Relaxed structures from a DFT study of randomly placed interstitial N atoms in Al (Fm-3m); 2.9 per 100 lattice sites

They can include metastable forms, forms that only their symmetry keeps from distorting, and reference structures, such as a clean host or a free molecule. Many lattices were held, and may come from another functional. Learned potentials proposed many of the starting structures, and made any amorphous part.

A periodic cell (208 Al and 6 N atoms), relaxed in PBEsol with the lattice free:
214
Lattice="4.0321 -10.0692 10.1103 4.0402 -8.0541 -12.1343 14.1686 6.0602 -0.0038" pbc="T T T"
Al 18.143 -2.064 -12.054
N 11.141 -5.018 -11.119
Al 6.076 -8.057 -10.087
Al 8.084 -6.045 -10.097
Al 14.185 -4.014 -10.11
Al 18.21 -4.029 -10.114
Al 16.165 -1.999 -10.125
Al 12.211 -6.103 -10.04
Al 10.053 -3.945 -10.043
Al 10.133 -10.053 -8.087
Al 6.077 -10.036 -8.109
Al 4.053 -8.051 -8.116
Al 12.143 -8.059 -8.074
Al 8.103 -8.037 -8.094
Al 18.159 -6.051 -8.102
Al 6.08 -6.022 -8.078
Al 14.16 -6.044 -8.09
Al 8.093 -4.014 -8.067
Al 12.131 -4.009 -8.068
Al 16.174 -4.037 -8.129
Al 14.125 -1.995 -8.131
Al 16.186 0.033 -8.143
Al 10.118 -6.032 -8.048
Al 16.175 -2.002 -6.239
Al 10.144 -12.064 -6.06
Al 12.141 -10.064 -6.061
Al 8.118 -10.032 -6.08
Al 10.121 -8.056 -6.068
Al 14.147 -8.053 -6.069
Al 18.159 -8.067 -6.074
Al 6.106 -8.028 -6.071
Al 16.155 -6.077 -6.076
Al 4.09 -5.986 -6.081
Al 8.099 -6.019 -6.067
Al 14.102 -4.063 -6.09
Al 18.27 -4.068 -6.143
Al 6.085 -4.008 -6.057
Al 8.096 -2 -6.065
Al 12.083 -1.995 -6.071
Al 14.06 0.096 -6.127
Al 5.993 -12.044 -5.975
Al 12.128 -6.042 -6.046
Al 10.107 -4.015 -6.048
N 15.159 -0.968 -5.062
N 17.194 -3.014 -5.041
Al 16.161 -12.055 -4.068
Al 18.173 -10.058 -4.051
Al 8.112 -8.045 -4.057
Al 8.108 -4.012 -4.051
Al 6.094 -2.015 -4.055
Al 10.126 -14.055 -4.038
Al 8.091 -12.063 -4.016
Al 12.13 -12.068 -4.038
Al 6.099 -10.063 -4.046
Al 10.121 -10.062 -4.034
Al 14.148 -10.058 -4.049
Al 12.133 -8.057 -4.047
Al 16.159 -8.065 -4.045
Al 4.125 -7.986 -3.99
Al 20.208 -8.044 -4.02
Al 14.13 -6.061 -4.038
Al 18.18 -6.07 -4.032
Al 6.098 -6.02 -4.039
Al 10.111 -6.029 -4.036
Al 16.105 -4.106 -3.986
Al 4.071 -4.006 -4.039
Al 12.109 -4.026 -4.035
Al 14.062 -2.052 -3.997
Al 10.096 -1.997 -4.041
Al 8.101 0.01 -4.043
Al 12.089 0.03 -4.035
Al 16.25 0.106 -3.99
Al 14.163 2.074 -4.043
Al 16.236 -14.012 -2.105
Al 8.086 -10.058 -2.052
Al 10.165 -16.036 -1.959
Al 8.074 -14.058 -2.01
Al 12.121 -14.063 -2.029
Al 6.058 -12.088 -2.022
Al 10.123 -12.061 -2.014
Al 18.186 -12.057 -2.022
Al 14.146 -12.028 -2.028
Al 12.125 -10.057 -2.026
Al 16.159 -10.039 -2.026
Al 20.192 -10.043 -2.019
Al 6.07 -8.046 -2.04
Al 10.122 -8.043 -2.028
Al 14.138 -8.038 -2.02
Al 18.18 -8.039 -2.03
Al 4.038 -6.026 -2.012
Al 8.109 -6.015 -2.035
Al 12.13 -6.035 -2.016
Al 16.145 -6.044 -2.009
Al 2.021 -4.032 -2.02
Al 6.088 -4.016 -2.019
Al 10.113 -4.015 -2.026
Al 14.14 -4.026 -2.015
Al 18.184 -4.006 -2.001
Al 4.06 -2.022 -2.022
Al 8.099 -2.007 -2.03
Al 12.118 -2.001 -2.016
Al 16.174 -1.997 -1.958
Al 6.099 -0.009 -2.041
Al 10.114 0.004 -2.022
Al 14.146 0.018 -1.996
Al 12.125 2.033 -2.022
Al 14.165 4.01 -2.026
Al 5.978 -10.138 -0.061
Al 8.166 -7.964 -0.057
Al 6.026 1.963 -0.073
Al 8.074 -16.11 0.034
Al 10.096 -14.076 0.024
Al 8.088 -12.104 0
Al 12.12 -12.054 0.003
Al 16.154 -12.037 0
Al 10.141 -10.051 0.004
Al 18.177 -10.053 -0.018
Al 14.141 -10.038 0.003
Al 4.002 -8.049 0.01
Al 12.144 -8.044 -0.002
Al 16.145 -8.044 0.005
Al 20.212 -8.038 -0.012
Al 6.078 -5.993 0.003
Al 10.13 -6.015 -0.003
Al 14.14 -6.036 0.001
Al 18.169 -6.038 -0.012
Al 4.049 -4.016 -0.012
Al 8.111 -4.003 -0.009
Al 12.135 -4.025 -0.005
Al 16.151 -4.029 0.005
Al 2.026 -2.04 0.006
Al 6.072 -2.011 -0.009
Al 10.113 -2.01 0
Al 14.145 -2.011 0.004
Al 4.081 -0.008 -0.006
Al 8.103 -0.027 -0.006
Al 12.129 0.005 -0.014
Al 16.186 0.019 -0.004
Al 10.139 2.002 -0.013
Al 14.158 2.01 -0.007
Al 12.142 4.026 -0.005
N 7.081 -9.065 0.994
Al 8.088 -14.098 2.021
Al 6.052 -12.109 2.021
Al 10.123 -12.073 2.034
Al 14.139 -12.056 2.032
Al 12.136 -10.057 2.027
Al 16.138 -10.05 2.013
Al 10.148 -8.04 2.024
Al 14.141 -8.039 2.02
Al 18.187 -8.03 2.003
Al 4.039 -6.025 1.98
Al 8.102 -5.992 2.022
Al 12.129 -6.029 2.016
Al 16.159 -6.034 2.015
Al 2.015 -4.03 1.995
Al 6.084 -4.004 2.016
Al 10.119 -4.012 2.018
Al 14.14 -4.024 2.012
Al 18.165 -4.019 2.016
Al 4.058 -2.003 1.997
Al 8.105 -2.019 2.022
Al 12.127 -2.013 2.015
Al 16.163 -2.014 2.015
Al 6.08 -0.022 2.021
Al 10.129 -0.01 2.017
Al 14.147 0.007 2.004
Al 12.147 2.008 2.014
Al 8.159 -10.125 2.096
Al 6.006 -7.988 2.085
Al 6.062 -14.056 4.039
Al 10.135 -10.066 4.05
Al 14.128 -10.047 4.043
Al 4.023 -8.096 4.035
Al 12.129 -8.041 4.039
Al 16.152 -8.018 4.037
Al 6.11 -6.016 4.045
Al 10.117 -6.027 4.037
Al 14.139 -6.018 4.045
Al 18.194 -6.014 4.033
Al 8.101 -4.018 4.044
Al 12.119 -4.02 4.036
Al 16.166 -4.03 4.035
Al 4.109 -3.949 3.977
Al 10.115 -2.006 4.041
Al 14.129 -2.018 4.037
Al 16.104 -0.057 3.97
Al 12.122 -0.003 4.035
Al 8.098 -12.093 4.06
Al 6.059 -10.075 4.058
Al 8.097 -8.056 4.075
N 3.021 -5.037 5.044
Al 6.076 -8.062 6.043
Al 12.127 -6.026 6.049
Al 18.194 -4.03 6.03
Al 6.061 -12.083 6.061
Al 8.106 -10.074 6.062
Al 10.114 -8.051 6.052
Al 14.143 -8.026 6.073
Al 4.125 -6.095 6.114
Al 8.103 -6.03 6.065
Al 16.166 -6.021 6.052
Al 10.111 -4.014 6.066
Al 14.14 -4.013 6.053
Al 12.124 -2.006 6.057
Al 16.156 -2.036 6.05
Al 6.131 -10.134 8.022
Al 3.95 -8.01 8.025
Al 8.109 -8.045 8.077
Al 12.14 -8.045 8.053
Al 10.108 -6.021 8.052
Al 14.154 -6.034 8.07
Al 16.135 -4.022 8.079
N 5.042 -9.069 9.105

A periodic cell (208 Al and 6 N atoms), relaxed in PBEsol with the lattice free:
214
Lattice="4.0715 -8.0809 -12.0985 -12.1214 4.0851 -8.0644 8.0567 12.1224 -4.0624" pbc="T T T"
Al -4.03 2.043 -22.144
Al -2.048 4.005 -22.116
Al 0.084 6.174 -22.136
Al -6.034 -1.979 -20.154
Al -4.025 0.03 -20.159
Al -2 2.039 -20.157
Al 2.03 6.093 -20.18
Al 6.026 6.088 -20.209
Al 0.011 8.134 -20.175
Al -4.031 4.078 -20.139
Al 0.013 4.073 -20.143
Al -2.007 6.106 -20.144
Al -4.019 -1.984 -18.154
Al -2.009 0.022 -18.173
Al 2.018 0.029 -18.17
Al -4.034 2.049 -18.151
Al 4.033 2.042 -18.18
Al 0.011 2.053 -18.175
Al -2.008 4.078 -18.155
Al 2.028 4.075 -18.168
Al 6.045 4.063 -18.197
Al -4.028 6.091 -18.152
Al 0.005 6.11 -18.164
Al 4.018 6.084 -18.189
Al -2.011 8.13 -18.165
Al 2.004 8.115 -18.176
Al -0.001 10.145 -18.175
Al -6.02 -3.985 -18.145
Al -8.04 -1.955 -18.141
Al -6.039 0.043 -18.147
Al -0.046 -3.946 -16.207
Al -2.018 -1.988 -16.152
Al 2.024 -1.971 -16.154
Al -4.048 0.04 -16.161
Al 0.014 0.035 -16.18
Al 2.037 2.047 -16.172
Al 6.046 2.048 -16.158
Al -2.011 2.061 -16.182
Al -4.036 4.086 -16.15
Al 0.005 4.095 -16.162
Al 4.029 4.062 -16.196
Al 8.098 4.065 -16.152
Al 2.012 6.095 -16.179
Al 6.051 6.083 -16.198
Al -4.015 8.118 -16.159
Al -0.007 8.119 -16.164
Al 4.023 8.103 -16.187
Al -2.009 10.141 -16.158
Al 1.997 10.13 -16.2
Al -4.039 -4.004 -16.134
Al -6.039 -1.984 -16.137
Al -8.064 0.047 -16.131
Al 4.023 0.025 -16.149
Al -6.045 2.065 -16.134
Al -6.053 6.099 -16.146
Al -2.008 6.103 -16.144
N 1.036 -5.032 -15.136
Al -2.075 -0.038 -14.195
Al 0.079 2.12 -14.207
Al 6.145 3.977 -14.216
Al 3.977 6.129 -14.2
Al 1.99 8.087 -14.152
Al -4.027 10.129 -14.157
Al -2.024 12.168 -14.168
Al -0.034 -6.126 -14.062
Al -2.042 -4.022 -14.128
Al -4.043 -1.997 -14.145
Al 0.012 -2.003 -14.122
Al 4.06 -2.01 -14.099
Al -6.067 0.044 -14.139
Al 2.064 0.019 -14.114
Al 6.064 -0.011 -14.08
Al 4.056 2.002 -14.127
Al 8.077 2.022 -14.096
Al -8.074 2.075 -14.123
Al -4.071 2.068 -14.129
Al -6.057 4.085 -14.126
Al -2.031 4.104 -14.141
Al 2.002 4.064 -14.136
Al 10.129 4.074 -14.131
Al -4.031 6.1 -14.143
Al -0.023 6.108 -14.14
Al 8.123 6.068 -14.123
Al -6.046 8.109 -14.135
Al -2.024 8.117 -14.142
Al 6.065 8.12 -14.138
Al -0.046 10.13 -14.147
Al 2.118 -3.968 -14.045
N -0.991 1.047 -13.118
N 5.064 5.035 -13.131
N 3.006 11.146 -13.126
Al -3.967 12.098 -12.19
Al 4.089 -8.04 -12.098
Al 2.063 -6.044 -12.07
Al 0.027 -4.037 -12.067
Al 4.081 -4.037 -12.081
Al -2.01 -2.026 -12.103
Al 2.051 -2.005 -12.078
Al 6.076 -2.035 -12.076
Al -8.081 0.034 -12.123
Al -4.063 0.03 -12.138
Al 4.069 -0.017 -12.088
Al 2.047 2.022 -12.1
Al 6.081 1.98 -12.085
Al -10.083 2.066 -12.108
Al -6.067 2.078 -12.119
Al 8.131 4.042 -12.101
Al -8.08 4.083 -12.109
Al -4.053 4.086 -12.113
Al -0.014 4.091 -12.095
Al -6.064 6.1 -12.113
Al -2.037 6.098 -12.108
Al 1.987 6.062 -12.118
Al 6.134 6.134 -12.057
Al 10.128 6.066 -12.11
Al -4.035 8.096 -12.128
Al -0.027 8.096 -12.123
Al 4.036 8.098 -12.117
Al 8.099 8.099 -12.112
Al -6.039 10.098 -12.116
Al -2.026 10.119 -12.122
Al 1.928 10.056 -12.056
Al -0.038 12.162 -12.124
Al -2.007 14.192 -12.139
Al 0.069 -0.052 -12.031
Al -2.079 2.124 -12.041
Al 3.979 3.974 -12.037
N -5.063 13.174 -11.119
Al 2.056 -4.026 -10.055
Al -3.977 -2.058 -10.149
Al 0.038 -2.02 -10.062
Al 4.064 -2.015 -10.079
Al -1.979 0.033 -10.052
Al 2.04 0.014 -10.064
Al 6.069 -0.003 -10.072
Al -6.125 0.108 -10.147
Al 4.044 2 -10.075
Al -8.088 2.071 -10.087
Al -4.045 2.087 -10.087
Al 6.073 4.028 -10.061
Al -10.094 4.094 -10.09
Al -6.071 4.105 -10.082
Al -2.022 4.091 -10.076
Al 2.015 4.052 -10.069
Al -8.081 6.105 -10.083
Al -4.053 6.097 -10.094
Al -0.016 6.077 -10.084
Al 4.032 6.069 -10.079
Al 8.105 6.066 -10.094
Al -6.066 8.096 -10.085
Al -2.035 8.103 -10.101
Al 2.001 8.086 -10.101
Al 6.072 8.094 -10.1
Al -4.049 10.101 -10.101
Al -0.033 10.128 -10.094
Al 4.021 10.117 -10.078
Al -2.005 12.147 -10.103
Al 1.989 12.146 -10.087
Al -0.015 14.188 -10.109
Al 0.016 2.04 -10.049
Al -1.962 -2.005 -8.064
Al 2.053 -2.015 -8.059
Al 4.049 -0.005 -8.068
Al 2.031 2.023 -8.082
Al -6.074 2.096 -8.068
Al -1.998 2.062 -8.069
Al 4.047 4.022 -8.078
Al -8.084 4.092 -8.071
Al -4.054 4.099 -8.088
Al -0.003 4.055 -8.079
Al -6.077 6.102 -8.074
Al -2.037 6.096 -8.078
Al 1.999 6.059 -8.111
Al 6.08 6.065 -8.09
Al -4.062 8.111 -8.089
Al -0.034 8.092 -8.098
Al 4.03 8.086 -8.122
Al 8.091 8.086 -8.115
Al -2.04 10.122 -8.078
Al 1.984 10.129 -8.098
Al 6.059 10.103 -8.116
Al -0.032 12.145 -8.096
Al 4.008 12.109 -8.093
Al 0.031 0.016 -8.043
Al -3.959 0.105 -8.006
Al 1.94 8.148 -6.152
Al 2.044 -4.033 -6.055
Al 0.027 -2.007 -6.053
Al -2.001 -0.005 -6.05
Al 2.035 0 -6.061
Al 0.017 2.039 -6.068
Al 4.051 2.01 -6.068
Al -4.055 2.056 -6.082
Al 2.018 4.013 -6.071
Al -6.085 4.079 -6.066
Al -2.023 4.063 -6.089
Al 4.104 5.989 -6.135
Al -4.057 6.097 -6.077
Al -0.043 6.078 -6.074
Al 6.088 8.08 -6.124
Al 4.009 10.122 -6.095
Al 8.086 10.11 -6.12
Al 6.061 12.1 -6.095
N 3.011 7.066 -5.061
Al -1.949 1.968 -4.112
Al 5.979 10.172 -4.132
Al 0.026 0 -4.034
Al 2.033 2.005 -4.04
Al 0.023 4.049 -4.05
Al 4.049 4.008 -4.033
Al 1.948 5.992 -3.96
Al 4.06 8.159 -3.972
Al 0.037 2.023 -2.018
Al 2.03 4.017 -2.005

A periodic cell (208 Al and 6 N atoms), relaxed in PBEsol with the lattice free:
214
Lattice="-0.039 8.0772 12.1032 -0.0062 -12.1121 8.0663 16.1856 -0.0185 -0.04" pbc="T T T"
Al 0.005 -2.027 2.03
Al 4.063 -2.028 1.998
Al 8.084 -2.029 2.002
Al 12.124 -2.042 1.986
Al 2.033 -0.033 1.985
Al 6.079 -0.015 1.982
Al 10.098 -0.023 1.977
Al 14.155 -0.025 1.961
Al 8.064 -4.058 4.01
Al 12.111 -4.064 4.001
Al 16.176 -4.07 3.982
Al 4.042 -4.045 4.015
Al 14.155 -2.068 3.972
Al 2.038 -2.044 4.004
Al 6.069 -2.037 4.01
Al 10.087 -2.049 3.987
Al -0.003 -0.038 3.988
Al 4.07 -0.024 4.01
Al 8.07 -0.023 4.004
Al 12.103 -0.029 3.951
Al 2.116 1.927 3.953
Al 6.088 2.002 4.012
Al 10.087 2 3.958
Al 14.13 2.001 3.963
N 1.067 3.085 4.98
Al 14.076 -0.136 5.9
Al 2.02 -8.08 5.992
Al 6.074 -8.081 6.016
Al 10.095 -8.092 6.012
Al 14.154 -8.085 6.003
Al 4.06 -6.057 5.998
Al 8.075 -6.075 6.017
Al 12.115 -6.082 6.011
Al 16.161 -6.085 5.981
Al 6.067 -4.061 6.021
Al 10.075 -4.08 6.005
Al 14.143 -4.083 5.996
Al 2.023 -4.047 6.02
Al 0 -2.091 6.026
Al 12.107 -2.084 5.975
Al 4.046 -2.042 6.027
Al 8.055 -2.036 6.02
Al 2.066 -0.045 6.04
Al 6.061 -0.018 6.027
Al 10.056 -0.039 5.986
Al 4.095 2.008 6.036
Al 8.028 2.011 6.015
Al 12.117 1.957 5.954
Al -0.011 2.021 6.063
N 11.05 3.072 7.022
N 15.141 0.859 7.062
Al 12.118 -12.115 8.041
Al 2.028 -10.133 8.028
Al 6.079 -10.129 8.033
Al 10.097 -10.108 8.025
Al 14.15 -10.104 8.015
Al 4.116 -8.15 7.986
Al 8.096 -8.086 8.031
Al 12.115 -8.092 8.015
Al 16.143 -8.098 7.986
Al 6.09 -6.066 8.044
Al 10.081 -6.084 8.028
Al 14.132 -6.073 8.011
Al 1.944 -5.998 7.962
Al 8.054 -4.062 8.046
Al 12.117 -4.1 8.018
Al 16.167 -4.07 8.022
Al 4.056 -4.018 8.047
Al 10.023 -2.113 7.969
Al 14.152 -2.102 8.028
Al 8.02 -0.02 8.049
Al 12.153 0.012 7.969
Al 0.001 -12.097 8.068
Al 2.041 -2.04 8.052
Al 6.042 -2.035 8.053
Al 4.061 -0.014 8.065
Al 2.071 2.002 8.09
Al 6.042 2.015 8.067
Al 9.976 1.989 8.108
Al 14.093 2.016 8.108
Al 0.078 3.994 8.057
Al 4.069 4.04 8.077
Al 8.015 4.05 8.069
Al 12.137 4.119 8.118
Al 0.107 -0.118 8.168
N 3.038 -7.047 9.053
N 11.099 -1.055 9.079
N 15.144 5.054 9.057
Al 4.068 -10.135 10.049
Al 8.073 -10.108 10.046
Al 12.121 -10.115 10.024
Al 16.157 -10.129 9.981
Al 10.087 -8.09 10.036
Al 14.114 -8.091 10.013
Al 12.112 -6.079 10.045
Al 16.141 -6.059 10.025
Al 14.151 -4.076 10.044
Al 1.948 -8.148 10.095
Al 6.093 -8.089 10.057
Al 8.079 -6.057 10.061
Al 4.117 -5.977 10.143
Al 10.07 -4.086 10.051
Al 2.014 -4.005 10.092
Al 6.07 -4.028 10.07
Al 12.187 -2.123 10.149
Al -0.002 -2.044 10.102
Al 4.041 -2.014 10.09
Al 8.034 -2.031 10.079
Al 14.16 -0.051 10.116
Al 2.037 0.004 10.113
Al 6.031 -0.006 10.085
Al 10.007 0.048 10.135
Al 4.031 2.015 10.085
Al 8.024 2.031 10.103
Al 12.075 2.022 10.124
Al 2.055 4.043 10.107
Al 6.038 4.042 10.096
Al 10.037 4.057 10.119
Al 4.045 6.064 10.085
Al 8.047 6.07 10.073
Al 12.068 6.073 10.084
Al -0.011 1.991 10.15
Al 14.076 3.969 10.153
Al 0.05 6.154 10.161
Al 12.1 -8.077 12.026
Al 16.081 -8.018 11.965
Al 4.095 -8.07 12.103
Al 8.052 -8.075 12.058
Al 14.127 -6.053 12.054
Al 2.024 -6.002 12.121
Al 6.075 -6.048 12.092
Al 10.081 -6.033 12.054
Al -0.027 -4.017 12.114
Al 4.042 -4.016 12.114
Al 8.056 -4.028 12.087
Al 12.096 -4.044 12.084
Al 2.014 -2.008 12.112
Al 6.054 -2.016 12.097
Al 10.068 -2.032 12.115
Al 14.153 -2.037 12.097
Al -0.025 -0.001 12.138
Al 4.034 -0.001 12.106
Al 8.041 -0.017 12.107
Al 12.091 -0.006 12.136
Al 2.015 2.014 12.118
Al 6.034 2.018 12.111
Al 10.054 2.019 12.132
Al 14.121 1.995 12.114
Al 4.017 4.033 12.107
Al 8.042 4.036 12.097
Al 12.072 4.034 12.112
Al 2.01 6.047 12.111
Al 6.037 6.054 12.095
Al 10.066 6.054 12.085
Al 14.12 6.056 12.117
Al 4.031 8.057 12.085
Al 8.054 8.064 12.081
Al -0.026 4.032 12.155
Al 9.982 -7.966 14.009
Al 6.058 -8.06 14.102
Al 14.124 -8.083 14.057
Al -0.013 -5.994 14.098
Al 4.051 -6.026 14.117
Al 8.04 -6.021 14.109
Al 12.099 -6.013 14.084
Al 2.021 -4.004 14.119
Al 6.049 -4.011 14.1
Al 10.068 -4.002 14.094
Al 14.129 -4.035 14.081
Al -0.021 -2.011 14.131
Al 4.023 -2.01 14.118
Al 8.049 -2.018 14.101
Al 12.09 -2.026 14.111
Al 2.002 0.005 14.119
Al 6.038 0.008 14.112
Al 10.062 -0.008 14.119
Al 14.123 -0.028 14.105
Al -0.034 2.01 14.139
Al 4.018 2.025 14.116
Al 8.037 2.01 14.109
Al 12.082 1.998 14.109
Al 1.993 4.036 14.122
Al 6.029 4.035 14.117
Al 10.057 4.029 14.108
Al 14.113 4.006 14.101
Al 2.121 -7.989 14.185
Al 14.066 -5.959 16.05
Al 2.042 -6.035 16.145
Al 6.038 -6.034 16.121
Al 10.047 -6.002 16.122
Al -0.011 -3.985 16.14
Al 4.025 -4.028 16.131
Al 8.052 -4.028 16.111
Al 12.084 -4.003 16.118
Al 1.999 -2.009 16.136
Al 6.036 -2.016 16.119
Al 10.058 -2.013 16.119
Al 14.114 -2.008 16.107
Al -0.035 0.012 16.136
Al 4.019 0.001 16.108
Al 8.046 -0.014 16.108
Al 12.079 -0.013 16.109
Al 1.983 2.018 16.11
Al 6.031 2.001 16.119
Al 10.059 2.002 16.104
Al 14.112 2.001 16.1
Al 2.019 -4.021 18.149
Al 6.04 -4.038 18.134
Al 10.071 -4.026 18.128
Al 14.117 -3.998 18.135
Al -0.04 -1.994 18.148
Al 4.02 -2.022 18.127
Al 8.042 -2.026 18.127
Al 12.081 -2.021 18.114
